Relaxed structures from a DFT study of Pd on Al's site at the 1/2⟨110⟩ edge dislocation in Al (Fm-3m)

They can include metastable forms and reference structures, such as a clean host or a free molecule. Learned potentials proposed many of the starting structures, and made any amorphous part.

The defect in the dipole's cell (Al743Pd), relaxed in PBEsol with the first 504 atoms held:
744
Lattice="44.2214 0 0 0.0733 27.8419 2.4589 0 0 9.8355" pbc="T T T"
Al 5.705 1.381 0.748
Al 17.616 1.38 0.744
Al 8.663 1.494 0.717
Al 11.652 1.538 0.703
Al 14.649 1.497 0.713
Al 26.454 0.918 0.82
Al 23.516 1.069 0.798
Al 44.054 1.094 0.795
Al 2.763 1.239 0.775
Al 20.571 1.227 0.774
Al 29.549 7.71 0.784
Al 32.38 7.662 0.786
Al 35.214 7.672 0.785
Al 38.047 7.735 0.78
Al 26.724 7.805 0.781
Al 40.875 7.838 0.775
Al 23.913 7.932 0.781
Al 43.688 7.966 0.775
Al 2.254 8.104 0.787
Al 21.132 8.079 0.795
Al 18.395 8.247 0.841
Al 4.997 8.258 0.827
Al 7.69 8.405 0.917
Al 15.707 8.394 0.939
Al 10.361 8.413 1.019
Al 13.035 8.398 1.031
Al 7.086 3.719 1.524
Al 16.238 3.718 1.517
Al 10.112 3.793 1.476
Al 13.195 3.79 1.47
Al 33.798 3.027 1.644
Al 27.994 3.139 1.628
Al 30.898 3.052 1.641
Al 36.697 3.073 1.636
Al 39.597 3.172 1.621
Al 25.085 3.265 1.61
Al 42.499 3.298 1.605
Al 1.188 3.435 1.587
Al 22.164 3.411 1.589
Al 4.118 3.578 1.564
Al 19.221 3.568 1.561
Al 28.193 10.083 1.593
Al 25.406 10.202 1.598
Al 42.198 10.234 1.595
Al 0.751 10.38 1.605
Al 22.637 10.352 1.61
Al 3.505 10.539 1.625
Al 19.889 10.521 1.634
Al 22.864 17.443 1.628
Al 3.306 17.599 1.646
Al 20.097 17.596 1.641
Al 6.101 17.719 1.649
Al 17.312 17.719 1.646
Al 8.904 17.8 1.65
Al 11.71 17.828 1.65
Al 14.514 17.8 1.649
Al 6.241 10.697 1.658
Al 17.155 10.689 1.668
Al 8.977 10.79 1.696
Al 11.7 10.8 1.716
Al 14.421 10.78 1.704
Al 11.655 6.036 2.095
Al 8.524 6.027 2.199
Al 14.783 6.018 2.173
Al 5.454 5.922 2.335
Al 17.883 5.912 2.322
Al 32.364 5.342 2.441
Al 29.497 5.393 2.436
Al 35.23 5.352 2.439
Al 38.097 5.42 2.431
Al 26.625 5.492 2.425
Al 40.967 5.527 2.42
Al 23.745 5.62 2.411
Al 43.842 5.652 2.407
Al 2.512 5.784 2.388
Al 20.845 5.761 2.386
Al 24.095 12.63 2.425
Al 2.047 12.819 2.445
Al 21.346 12.799 2.448
Al 1.468 26.739 2.443
Al 22.008 26.727 2.445
Al 4.394 26.88 2.424
Al 19.069 26.879 2.423
Al 7.321 27.003 2.404
Al 16.133 27.007 2.401
Al 4.802 12.976 2.467
Al 18.598 12.964 2.473
Al 7.563 13.094 2.491
Al 10.326 13.146 2.512
Al 13.083 13.143 2.515
Al 15.841 13.085 2.497
Al 21.592 19.866 2.459
Al 4.633 19.992 2.464
Al 18.784 19.995 2.46
Al 7.463 20.091 2.46
Al 10.297 20.148 2.455
Al 13.13 20.15 2.454
Al 15.961 20.096 2.456
Al 24.955 26.569 2.469
Al 22.045 1.147 3.245
Al 1.297 1.166 3.244
Al 4.233 1.311 3.221
Al 19.095 1.305 3.219
Al 7.181 1.444 3.191
Al 16.135 1.446 3.186
Al 10.153 1.526 3.166
Al 13.155 1.528 3.164
Al 30.964 7.679 3.245
Al 33.797 7.66 3.245
Al 36.631 7.697 3.241
Al 28.135 7.753 3.241
Al 39.463 7.782 3.236
Al 25.316 7.866 3.239
Al 42.284 7.9 3.233
Al 0.865 8.034 3.237
Al 22.517 8.003 3.244
Al 27.922 0.852 3.29
Al 24.986 0.992 3.268
Al 42.591 1.023 3.263
Al 3.632 8.179 3.261
Al 19.757 8.16 3.271
Al 6.349 8.34 3.325
Al 17.047 8.333 3.343
Al 22.78 15.08 3.26
Al 20.027 15.244 3.281
Al 3.373 15.255 3.282
Al 6.145 15.385 3.292
Al 17.263 15.379 3.293
Al 8.927 15.467 3.3
Al 11.709 15.494 3.305
Al 14.488 15.464 3.302
Al 23.22 22.108 3.301
Al 3.112 22.243 3.283
Al 20.329 22.245 3.282
Al 5.983 22.359 3.272
Al 8.851 22.444 3.263
Al 14.583 22.448 3.261
Al 17.453 22.364 3.269
Al 11.717 22.477 3.258
Al 9.027 8.428 3.433
Al 11.697 8.394 3.499
Al 14.37 8.41 3.452
Al 11.652 3.796 3.923
Al 2.65 3.506 4.036
Al 20.697 3.488 4.035
Al 17.735 3.647 4
Al 5.596 3.651 4.005
Al 8.59 3.769 3.958
Al 14.726 3.768 3.95
Al 32.348 3.03 4.102
Al 35.247 3.042 4.1
Al 29.447 3.089 4.094
Al 38.147 3.118 4.088
Al 26.541 3.199 4.078
Al 41.047 3.233 4.072
Al 23.627 3.337 4.059
Al 43.952 3.366 4.055
Al 26.798 10.138 4.054
Al 24.019 10.274 4.062
Al 43.587 10.305 4.057
Al 21.261 10.434 4.079
Al 2.13 10.458 4.072
Al 4.874 10.62 4.099
Al 18.521 10.609 4.109
Al 15.787 10.747 4.146
Al 7.609 10.757 4.136
Al 21.483 17.522 4.095
Al 4.702 17.663 4.107
Al 18.706 17.662 4.103
Al 7.502 17.765 4.108
Al 10.307 17.821 4.109
Al 13.113 17.821 4.108
Al 15.914 17.766 4.107
Al 24.828 24.307 4.126
Al 1.567 24.467 4.101
Al 21.895 24.46 4.102
Al 4.472 24.598 4.084
Al 18.979 24.6 4.082
Al 7.372 24.71 4.068
Al 16.072 24.715 4.065
Al 10.271 24.779 4.057
Al 13.17 24.782 4.056
Al 10.341 10.801 4.169
Al 13.059 10.794 4.173
Al 10.096 6.039 4.586
Al 13.213 6.032 4.57
Al 6.968 5.985 4.738
Al 16.353 5.978 4.715
Al 19.376 5.836 4.822
Al 3.973 5.853 4.828
Al 11.724 27.094 4.846
Al 33.797 5.339 4.899
Al 28.062 5.438 4.89
Al 30.931 5.361 4.898
Al 36.663 5.38 4.894
Al 39.532 5.47 4.885
Al 25.187 5.554 4.878
Al 42.403 5.588 4.873
Al 1.063 5.718 4.858
Al 22.299 5.689 4.859
Al 25.473 12.552 4.875
Al 0.669 12.738 4.894
Al 22.72 12.714 4.894
Al 3.424 12.899 4.914
Al 19.973 12.884 4.919
Al 6.181 13.042 4.938
Al 17.221 13.032 4.944
Al 22.986 19.793 4.912
Al 3.223 19.931 4.925
Al 20.191 19.933 4.919
Al 6.047 20.046 4.921
Al 17.374 20.05 4.917
Al 8.88 20.126 4.916
Al 14.546 20.129 4.914
Al 11.713 20.156 4.913
Al 23.481 26.648 4.915
Al 44.226 26.667 4.911
Al 2.931 26.811 4.892
Al 20.538 26.804 4.893
Al 5.857 26.946 4.872
Al 17.601 26.947 4.871
Al 8.787 27.05 4.854
Al 14.664 27.054 4.852
Al 8.945 13.128 4.961
Al 14.462 13.121 4.967
Al 11.705 13.151 4.976
Al 8.663 1.494 5.635
Al 11.652 1.538 5.621
Al 14.649 1.497 5.631
Al 26.454 0.919 5.738
Al 23.516 1.069 5.716
Al 44.054 1.094 5.713
Al 2.763 1.239 5.692
Al 20.571 1.227 5.692
Al 5.705 1.381 5.666
Al 17.616 1.38 5.662
Al 29.549 7.71 5.702
Al 32.38 7.662 5.704
Al 35.214 7.672 5.702
Al 38.047 7.735 5.698
Al 26.724 7.805 5.698
Al 40.875 7.838 5.693
Al 23.913 7.932 5.698
Al 43.688 7.966 5.693
Al 2.254 8.104 5.704
Al 21.132 8.079 5.712
Al 4.997 8.258 5.745
Al 24.154 14.994 5.707
Al 1.99 15.178 5.734
Al 21.405 15.164 5.73
Al 4.758 15.325 5.746
Al 18.647 15.317 5.747
Al 21.772 22.178 5.749
Al 4.548 22.304 5.736
Al 18.89 22.308 5.734
Al 7.418 22.407 5.726
Al 16.018 22.412 5.723
Al 10.284 22.468 5.719
Al 13.15 22.47 5.718
Al 18.395 8.247 5.759
Al 7.69 8.405 5.835
Al 7.536 15.433 5.756
Al 15.876 15.428 5.757
Al 10.318 15.488 5.762
Al 13.099 15.486 5.763
Al 10.361 8.413 5.937
Al 13.035 8.397 5.948
Al 15.707 8.394 5.856
Al 7.086 3.719 6.442
Al 16.238 3.718 6.435
Al 10.112 3.792 6.393
Al 13.195 3.789 6.388
Al 27.994 3.139 6.546
Al 39.597 3.172 6.539
Al 25.085 3.265 6.528
Al 42.499 3.298 6.522
Al 1.188 3.435 6.505
Al 22.164 3.411 6.507
Al 4.118 3.578 6.481
Al 19.221 3.568 6.479
Al 28.193 10.083 6.511
Al 25.406 10.202 6.516
Al 42.198 10.234 6.512
Al 0.751 10.38 6.522
Al 22.637 10.352 6.528
Al 3.505 10.539 6.543
Al 22.864 17.443 6.545
Al 20.435 24.532 6.55
Al 5.922 24.658 6.534
Al 17.525 24.662 6.532
Al 8.822 24.752 6.52
Al 11.72 24.79 6.514
Al 14.621 24.756 6.518
Al 33.798 3.027 6.561
Al 30.898 3.052 6.558
Al 36.697 3.073 6.554
Al 19.889 10.521 6.552
Al 6.241 10.697 6.576
Al 17.155 10.689 6.586
Al 8.977 10.79 6.614
Al 11.7 10.8 6.634
Al 14.421 10.78 6.622
Al 3.306 17.599 6.564
Al 20.097 17.596 6.559
Al 6.101 17.719 6.567
Al 17.312 17.719 6.564
Al 8.904 17.8 6.567
Al 11.71 17.828 6.567
Al 14.514 17.8 6.566
Al 23.359 24.385 6.572
Al 3.02 24.534 6.551
Al 11.655 6.036 7.013
Al 8.525 6.027 7.116
Al 14.782 6.018 7.09
Al 17.883 5.912 7.24
Al 38.097 5.42 7.349
Al 26.625 5.492 7.343
Al 40.967 5.527 7.338
Al 23.745 5.62 7.328
Al 43.842 5.652 7.325
Al 2.512 5.784 7.306
Al 20.845 5.761 7.304
Al 5.454 5.922 7.253
Al 24.095 12.63 7.343
Al 4.394 26.88 7.342
Al 19.069 26.879 7.341
Al 7.321 27.003 7.321
Al 16.133 27.007 7.319
Al 10.255 27.081 7.307
Al 13.195 27.084 7.307
Al 32.364 5.342 7.358
Al 29.497 5.393 7.354
Al 35.23 5.352 7.356
Al 2.047 12.819 7.362
Al 21.346 12.799 7.365
Al 4.802 12.976 7.385
Al 18.598 12.964 7.391
Al 7.563 13.094 7.408
Al 10.326 13.146 7.43
Al 13.083 13.143 7.433
Al 15.841 13.085 7.415
Al 21.592 19.866 7.376
Al 4.633 19.992 7.382
Al 18.784 19.995 7.377
Al 7.463 20.091 7.377
Al 10.297 20.148 7.373
Al 13.13 20.15 7.372
Al 15.961 20.096 7.374
Al 24.955 26.569 7.387
Al 1.468 26.739 7.361
Al 22.008 26.727 7.363
Al 4.233 1.311 8.139
Al 19.095 1.305 8.136
Al 7.181 1.444 8.108
Al 16.135 1.446 8.104
Al 10.153 1.526 8.083
Al 13.154 1.528 8.081
Al 27.922 0.852 8.207
Al 24.986 0.992 8.185
Al 42.591 1.023 8.18
Al 22.045 1.147 8.163
Al 1.297 1.166 8.161
Al 30.964 7.68 8.162
Al 33.797 7.66 8.162
Al 36.631 7.697 8.159
Al 28.135 7.753 8.158
Al 39.463 7.782 8.153
Al 25.316 7.866 8.156
Al 42.284 7.9 8.15
Al 0.865 8.034 8.155
Al 22.518 8.003 8.161
Al 3.632 8.179 8.178
Al 19.757 8.159 8.188
Al 6.349 8.34 8.242
Al 22.78 15.08 8.178
Al 20.027 15.244 8.198
Al 3.373 15.255 8.199
Al 6.145 15.385 8.21
Al 17.263 15.379 8.211
Al 8.927 15.467 8.218
Al 11.709 15.494 8.223
Al 14.488 15.464 8.22
Al 23.22 22.108 8.219
Al 3.112 22.243 8.201
Al 20.329 22.245 8.2
Al 5.983 22.359 8.19
Al 8.851 22.444 8.18
Al 14.583 22.448 8.178
Al 17.453 22.364 8.187
Al 11.717 22.477 8.176
Al 17.047 8.334 8.26
Al 9.026 8.428 8.35
Al 11.697 8.394 8.416
Al 14.37 8.41 8.369
Al 11.652 3.796 8.841
Al 17.735 3.647 8.917
Al 5.597 3.651 8.922
Al 8.59 3.769 8.875
Al 14.726 3.768 8.867
Al 32.348 3.03 9.02
Al 35.247 3.042 9.017
Al 29.447 3.089 9.011
Al 38.147 3.118 9.005
Al 26.541 3.199 8.996
Al 41.047 3.233 8.989
Al 23.627 3.337 8.976
Al 43.952 3.366 8.972
Al 2.649 3.506 8.953
Al 20.697 3.488 8.953
Al 26.798 10.138 8.971
Al 24.019 10.274 8.979
Al 43.587 10.305 8.975
Al 21.261 10.434 8.996
Al 2.13 10.458 8.99
Al 4.874 10.62 9.017
Al 18.522 10.609 9.026
Al 21.483 17.522 9.012
Al 4.702 17.663 9.024
Al 18.706 17.662 9.021
Al 7.502 17.765 9.025
Al 10.307 17.821 9.026
Al 13.113 17.821 9.025
Al 15.914 17.766 9.024
Al 24.828 24.307 9.044
Al 1.567 24.467 9.018
Al 21.895 24.46 9.019
Al 4.472 24.598 9.001
Al 18.979 24.6 8.999
Al 7.372 24.71 8.985
Al 16.072 24.715 8.983
Al 10.271 24.779 8.975
Al 13.17 24.782 8.974
Al 15.787 10.747 9.063
Al 7.609 10.757 9.053
Al 10.341 10.801 9.086
Al 13.059 10.794 9.09
Al 10.095 6.039 9.503
Al 13.213 6.032 9.488
Al 16.352 5.978 9.631
Al 19.376 5.836 9.739
Al 3.973 5.853 9.745
Al 6.968 5.985 9.654
Al 33.797 5.339 9.816
Al 28.062 5.438 9.807
Al 30.931 5.361 9.815
Al 36.663 5.38 9.811
Al 39.532 5.47 9.802
Al 25.187 5.554 9.795
Al 42.403 5.588 9.79
Al 1.063 5.718 9.775
Al 22.299 5.689 9.777
Al 25.473 12.552 9.792
Al 0.669 12.738 9.811
Al 22.72 12.714 9.812
Al 3.424 12.899 9.832
Al 19.973 12.884 9.837
Al 22.986 19.793 9.829
Al 3.223 19.932 9.842
Al 20.191 19.933 9.836
Al 6.047 20.046 9.838
Al 17.374 20.05 9.834
Al 8.88 20.126 9.833
Al 14.546 20.129 9.831
Al 11.713 20.156 9.83
Al 23.481 26.648 9.833
Al 44.226 26.667 9.828
Al 2.931 26.811 9.81
Al 20.538 26.804 9.81
Al 5.857 26.946 9.79
Al 17.601 26.948 9.788
Al 8.787 27.05 9.771
Al 11.724 27.094 9.764
Al 14.664 27.054 9.77
Al 6.181 13.042 9.855
Al 17.221 13.032 9.861
Al 8.945 13.128 9.878
Al 14.462 13.122 9.884
Al 11.705 13.151 9.893
Al 24.154 14.994 10.624
Al 21.405 15.164 10.648
Al 7.418 22.407 10.643
Al 16.018 22.412 10.64
Al 10.284 22.468 10.636
Al 13.15 22.47 10.635
Al 1.99 15.178 10.651
Al 4.758 15.325 10.664
Al 18.647 15.317 10.664
Al 7.536 15.433 10.673
Al 15.876 15.428 10.674
Al 10.318 15.488 10.68
Al 13.099 15.486 10.681
Al 21.772 22.178 10.667
Al 4.548 22.304 10.654
Al 18.89 22.308 10.651
Al 17.525 24.662 11.449
Al 8.822 24.751 11.437
Al 11.72 24.79 11.431
Al 14.621 24.756 11.435
Al 23.359 24.385 11.489
Al 3.02 24.534 11.468
Al 20.435 24.532 11.468
Al 5.922 24.658 11.452
Al 10.255 27.081 12.225
Al 13.195 27.084 12.224
Al 32.338 0.716 0.846
Al 35.269 0.739 0.842
Al 29.398 0.79 0.838
Al 38.2 0.825 0.827
Al 41.131 0.957 0.812
Al 33.787 17.015 1.545
Al 30.992 10.008 1.592
Al 33.798 9.985 1.593
Al 36.602 10.022 1.593
Al 39.406 10.113 1.593
Al 31.084 17.037 1.551
Al 36.507 17.043 1.577
Al 28.343 17.113 1.571
Al 39.226 17.172 1.613
Al 25.609 17.273 1.604
Al 41.978 17.311 1.627
Al 0.522 17.456 1.641
Al 32.494 19.439 2.221
Al 29.795 19.414 2.288
Al 32.406 12.321 2.401
Al 35.186 12.341 2.403
Al 29.625 12.375 2.402
Al 37.966 12.396 2.412
Al 26.854 12.482 2.41
Al 40.744 12.514 2.417
Al 43.51 12.662 2.428
Pd 35.101 19.201 2.357
Al 27.104 19.547 2.391
Al 37.701 19.475 2.381
Al 40.454 19.599 2.436
Al 24.371 19.717 2.442
Al 43.229 19.731 2.462
Al 1.812 19.865 2.467
Al 30.901 26.292 2.519
Al 33.905 26.251 2.521
Al 36.866 26.325 2.504
Al 27.918 26.415 2.495
Al 39.831 26.463 2.481
Al 42.766 26.599 2.461
Al 31.032 14.68 3.196
Al 33.791 14.671 3.195
Al 36.553 14.707 3.214
Al 28.276 14.768 3.214
Al 39.319 14.794 3.234
Al 25.526 14.911 3.236
Al 30.871 0.742 3.302
Al 33.803 0.716 3.304
Al 36.735 0.775 3.292
Al 39.664 0.888 3.276
Al 42.072 14.947 3.253
Al 0.608 15.101 3.269
Al 26.151 21.961 3.345
Al 41.569 21.984 3.312
Al 0.24 22.112 3.294
Al 35.566 21.647 3.442
Al 38.618 21.859 3.365
Al 29.204 21.822 3.459
Al 32.321 21.789 3.602
Al 32.414 16.994 4.006
Al 35.141 17.001 4.011
Al 29.702 17.055 4.017
Al 26.973 17.188 4.048
Al 29.591 10.039 4.052
Al 32.393 9.988 4.052
Al 35.201 9.996 4.05
Al 38.008 10.06 4.052
Al 40.804 10.171 4.052
Al 37.894 17.061 4.054
Al 40.613 17.233 4.079
Al 24.238 17.36 4.076
Al 43.361 17.384 4.094
Al 1.912 17.529 4.103
Al 39.948 24.192 4.137
Al 42.883 24.329 4.114
Al 30.821 24.037 4.207
Al 33.961 23.962 4.191
Al 36.955 24.035 4.16
Al 27.802 24.146 4.159
Al 31.128 19.4 4.693
Al 33.785 19.407 4.656
Al 36.436 19.333 4.79
Al 28.448 19.465 4.804
Al 31.014 12.342 4.86
Al 33.795 12.315 4.859
Al 28.238 12.422 4.865
Al 36.578 12.354 4.865
Al 39.358 12.451 4.873
Al 42.128 12.586 4.882
Al 39.098 19.511 4.867
Al 25.742 19.635 4.881
Al 41.844 19.665 4.912
Al 0.408 19.798 4.924
Al 38.344 26.383 4.944
Al 26.434 26.489 4.939
Al 41.297 26.528 4.928
Al 32.408 26.254 4.978
Al 35.386 26.284 4.974
Al 29.4 26.353 4.971
Al 38.202 0.828 5.743
Al 41.129 0.955 5.727
Al 29.654 14.716 5.663
Al 32.413 14.66 5.656
Al 35.172 14.657 5.67
Al 37.937 14.736 5.688
Al 26.899 14.833 5.683
Al 40.695 14.87 5.704
Al 43.45 15.023 5.72
Al 1.678 22.177 5.747
Al 32.337 0.719 5.764
Al 35.269 0.735 5.76
Al 29.397 0.79 5.755
Al 27.661 21.885 5.85
Al 40.1 21.912 5.783
Al 24.678 22.036 5.778
Al 43.019 22.048 5.76
Al 37.061 21.77 5.882
Al 33.96 21.748 6.027
Al 30.774 21.782 6.014
Al 33.783 17.013 6.442
Al 30.992 10.007 6.511
Al 33.798 9.986 6.51
Al 36.604 10.023 6.511
Al 39.407 10.111 6.511
Al 31.065 17.024 6.466
Al 36.512 17.029 6.482
Al 28.337 17.11 6.492
Al 39.244 17.155 6.528
Al 25.606 17.272 6.521
Al 41.983 17.308 6.547
Al 0.525 17.456 6.558
Al 29.306 24.078 6.644
Al 38.461 24.115 6.594
Al 26.31 24.228 6.599
Al 41.422 24.261 6.58
Al 0.118 24.398 6.566
Al 32.382 23.991 6.664
Al 35.461 24.008 6.654
Al 32.44 19.416 7.13
Al 29.774 19.41 7.213
Al 35.103 19.37 7.185
Al 32.405 12.32 7.319
Al 35.187 12.328 7.324
Al 29.625 12.376 7.321
Al 37.968 12.394 7.33
Al 26.855 12.482 7.329
Al 40.743 12.517 7.336
Al 43.508 12.662 7.347
Al 37.766 19.436 7.322
Al 27.093 19.545 7.309
Al 40.475 19.592 7.358
Al 24.368 19.717 7.36
Al 43.238 19.73 7.379
Al 1.813 19.864 7.385
Al 30.899 26.293 7.436
Al 33.895 26.259 7.443
Al 36.872 26.334 7.418
Al 27.915 26.416 7.415
Al 39.826 26.458 7.39
Al 42.765 26.598 7.376
Al 31.033 14.682 8.113
Al 33.791 14.654 8.117
Al 36.557 14.69 8.139
Al 28.275 14.77 8.132
Al 30.864 0.745 8.221
Al 33.803 0.718 8.224
Al 36.738 0.777 8.212
Al 39.668 0.89 8.195
Al 39.316 14.806 8.154
Al 25.524 14.911 8.153
Al 42.071 14.95 8.172
Al 0.608 15.102 8.186
Al 41.574 21.987 8.227
Al 0.242 22.112 8.213
Al 38.643 21.864 8.26
Al 26.153 21.962 8.262
Al 29.202 21.825 8.388
Al 32.382 21.762 8.522
Al 35.518 21.751 8.46
Al 32.433 17.005 8.922
Al 35.147 17 8.909
Al 29.712 17.06 8.94
Al 29.591 10.039 8.969
Al 32.394 9.992 8.97
Al 35.201 9.998 8.969
Al 38.006 10.064 8.97
Al 40.804 10.171 8.97
Al 37.864 17.096 8.981
Al 26.974 17.186 8.966
Al 40.599 17.24 9.002
Al 24.238 17.358 8.994
Al 43.359 17.383 9.012
Al 1.911 17.529 9.021
Al 39.956 24.202 9.045
Al 42.885 24.332 9.032
Al 30.836 24.023 9.121
Al 33.928 23.995 9.134
Al 27.798 24.15 9.077
Al 36.981 24.065 9.074
Al 31.121 19.41 9.624
Al 33.775 19.367 9.615
Al 28.445 19.464 9.723
Al 31.014 12.343 9.778
Al 33.797 12.32 9.779
Al 28.239 12.424 9.783
Al 36.575 12.356 9.786
Al 39.357 12.453 9.791
Al 42.127 12.589 9.8
Al 36.39 19.399 9.775
Al 39.085 19.536 9.803
Al 25.741 19.634 9.8
Al 41.839 19.664 9.83
Al 0.408 19.798 9.843
Al 41.3 26.531 9.842
Al 29.404 26.348 9.885
Al 32.394 26.266 9.903
Al 35.391 26.285 9.896
Al 38.355 26.395 9.866
Al 26.434 26.49 9.859
Al 29.657 14.722 10.581
Al 32.41 14.655 10.57
Al 35.172 14.687 10.587
Al 37.938 14.734 10.603
Al 26.899 14.834 10.601
Al 40.692 14.877 10.621
Al 43.451 15.024 10.639
Al 40.123 21.932 10.703
Al 24.678 22.035 10.694
Al 43.022 22.048 10.678
Al 1.679 22.177 10.665
Al 37.182 21.826 10.758
Al 27.655 21.887 10.768
Al 30.796 21.787 10.926
Al 33.981 21.703 10.975
Al 38.483 24.14 11.531
Al 26.31 24.228 11.519
Al 41.425 24.267 11.499
Al 0.118 24.397 11.484
Al 32.392 23.992 11.591
Al 35.473 23.968 11.558
Al 29.306 24.077 11.555
